Relaxed crystal structures

AgCdGaTe3 (C2221), relaxed in r2SCAN:
{"group": "C222_1", "cell": {"a": 6.471, "b": 18.724, "c": 6.363}, "sites": [["Ag", "4b", 0, 0.0819, 0.25], ["Ga", "4b", 0, 0.421, 0.25], ["Cd", "4b", 0, 0.744, 0.25], ["Te", "4a", 0.2649, 0, 0], ["Te", "8c", 0.2542, 0.1603, 0.5199]]}
